Relaxed structures from a DFT study of atomic O adsorbed on β-Si3N4(0001) with 6.0 NH2 and 6.0 NH per nm²

They can include metastable forms and reference structures, such as a clean host or a free molecule. Learned potentials proposed many of the starting structures, and made any amorphous part.

A slab (H45N69OSi45), relaxed in r2SCAN+rVV10 with the first 60 atoms held:
160
Lattice="13.1581 0 0 -6.5791 11.3953 0 0 0 26" pbc="T T F"
H 10.907 0.976 5
H 6.859 1.361 5
H 1.971 1.461 5
H 4.328 4.775 5
H 0.28 5.159 5
H 8.55 5.26 5
H -2.251 8.573 5
H 6.859 8.957 5
H 1.971 9.058 5
H 4.546 1.866 5.36
H -0.657 2.727 5.36
H 9.268 3.005 5.359
H -2.033 5.664 5.36
H 5.922 6.525 5.36
H 2.689 6.803 5.359
H 4.546 9.463 5.36
H -0.657 10.323 5.36
H -3.89 10.602 5.359
N 8.772 0 6.197
Si 10.487 0.212 6.197
Si 7.731 1.379 6.197
Si 1.52 2.207 6.197
N -0.203 2.392 6.197
N 4.609 2.426 6.197
N 8.752 2.779 6.197
N 2.193 3.798 6.197
Si 3.908 4.011 6.197
Si 1.152 5.177 6.197
Si 8.099 6.006 6.197
N -1.97 6.225 6.197
N 6.376 6.191 6.197
N 2.173 6.577 6.197
N -4.386 7.597 6.197
Si -2.672 7.809 6.197
Si 7.731 8.975 6.197
Si 1.52 9.804 6.197
N -0.203 9.989 6.197
N 4.609 10.023 6.197
N -4.406 10.375 6.197
N 4.386 0 7.649
N 10.985 1.02 7.649
N 1.97 1.372 7.649
N 6.782 1.406 7.649
Si 5.059 1.591 7.649
Si -1.152 2.42 7.649
Si 9.251 3.586 7.649
N -2.193 3.799 7.649
N 4.406 4.818 7.649
N 0.203 5.205 7.649
N 8.549 5.171 7.649
Si -1.52 5.389 7.649
Si 5.427 6.218 7.649
Si 2.672 7.384 7.649
N 4.386 7.597 7.649
N -2.173 8.617 7.649
N 1.97 8.969 7.649
N 6.782 9.003 7.649
Si 5.059 9.188 7.649
Si -1.152 10.017 7.649
Si -3.908 11.183 7.649
N 8.772 0.001 9.132
Si 10.494 0.2 9.103
Si 7.739 1.391 9.102
Si 1.509 2.213 9.095
N -0.218 2.389 9.098
N 4.617 2.415 9.095
N 8.762 2.792 9.096
N 2.193 3.802 9.124
Si 3.913 4 9.101
Si 1.158 5.192 9.101
Si 8.085 6.005 9.103
N -1.963 6.211 9.095
N 6.359 6.187 9.096
N 2.18 6.593 9.096
N -4.386 7.595 9.129
Si -2.665 7.797 9.103
Si 7.736 8.983 9.102
Si 1.505 9.806 9.102
N -0.22 9.99 9.096
N 4.617 10.009 9.096
N -4.403 10.388 9.094
N 1.97 1.386 10.547
N 10.991 1.002 10.559
N 6.794 1.419 10.557
Si 5.074 1.586 10.554
Si -1.161 2.405 10.562
Si 9.249 3.602 10.557
N 4.408 4.801 10.556
N 0.215 5.218 10.553
N 8.533 5.174 10.557
Si -1.504 5.389 10.559
Si 5.415 6.206 10.559
Si 2.663 7.402 10.558
N -2.173 8.603 10.555
N 1.952 8.977 10.557
N 6.791 8.998 10.552
Si 5.074 9.18 10.556
Si -1.167 10.005 10.558
Si -3.915 11.194 10.554
N 4.384 0.002 10.651
N -2.188 3.797 10.656
N 4.382 7.594 10.653
N 4.561 2.459 11.936
N 8.753 2.725 11.938
N 6.42 6.207 11.943
N -2.014 6.263 11.935
N 2.156 6.535 11.941
N -0.159 10.014 11.938
N 4.563 10.048 11.938
N -4.436 10.326 11.917
Si 10.477 0.225 12.023
Si 7.725 1.362 12.018
Si 1.534 2.227 11.983
N -0.156 2.405 11.953
Si 3.889 4.03 12.017
Si 1.134 5.169 12.023
Si 8.118 6.006 12.021
Si -2.687 7.835 12.024
Si 7.717 8.96 12.019
Si 1.534 9.805 12.021
N 8.771 -0.001 12.187
N 2.186 3.805 12.161
N 8.767 7.597 12.185
H 9.509 2.679 12.62
H -0.484 3.103 12.621
H -2.408 5.631 12.63
H 2.906 6.501 12.631
H 6.082 6.887 12.623
H 4.156 9.414 12.625
H -0.516 10.664 12.636
H 4.228 1.821 12.653
H -3.832 10.473 12.719
O 2.078 1.334 13.299
N 10.912 1.129 13.43
N 6.726 1.309 13.434
N 4.318 4.922 13.431
N 0.152 5.068 13.428
N 8.68 5.174 13.429
N -2.237 8.714 13.443
N 6.72 8.886 13.431
N 2.091 8.977 13.434
H 11.886 1.361 13.565
H 6.115 2.1 13.585
H 8.368 4.224 13.564
H 5.289 5.137 13.599
H 1.764 8.033 13.579
H -1.252 8.877 13.592
H 6.073 9.649 13.573
H -0.508 5.79 13.664
H 0.534 4.581 14.225
H 10.476 0.82 14.286
H 7.236 1.08 14.276
H 3.819 4.686 14.275
H 8.615 5.711 14.283
H -2.687 8.389 14.287
H 7.227 8.67 14.278
H 2.037 9.522 14.283
N 1.538 1.949 14.498
H 1.15 1.151 14.998
H 2.368 2.216 15.025
